Relaxed crystal structures

Ti3In (Pm-3m), relaxed in PBE:
{"group": "Pm-3m", "cell": {"a": 4.168}, "sites": [["In", "1a", 0, 0, 0], ["Ti", "3c", 0, 0.5, 0.5]]}

Ti3Sn (Pm-3m), relaxed in PBE:
{"group": "Pm-3m", "cell": {"a": 4.168}, "sites": [["Sn", "1a", 0, 0, 0], ["Ti", "3c", 0, 0.5, 0.5]]}

Ti3Pb (Pm-3m), relaxed in PBE:
{"group": "Pm-3m", "cell": {"a": 4.215}, "sites": [["Pb", "1a", 0, 0, 0], ["Ti", "3c", 0, 0.5, 0.5]]}

Pt3Bi (Pm-3m), relaxed in PBE:
{"group": "Pm-3m", "cell": {"a": 4.177}, "sites": [["Bi", "1a", 0, 0, 0], ["Pt", "3c", 0, 0.5, 0.5]]}

Hf3Si (Pm-3m), relaxed in PBE:
{"group": "Pm-3m", "cell": {"a": 4.273}, "sites": [["Si", "1a", 0, 0, 0], ["Hf", "3c", 0, 0.5, 0.5]]}

HfTi3 (Pm-3m), relaxed in PBE:
{"group": "Pm-3m", "cell": {"a": 4.213}, "sites": [["Hf", "1a", 0, 0, 0], ["Ti", "3c", 0, 0.5, 0.5]]}
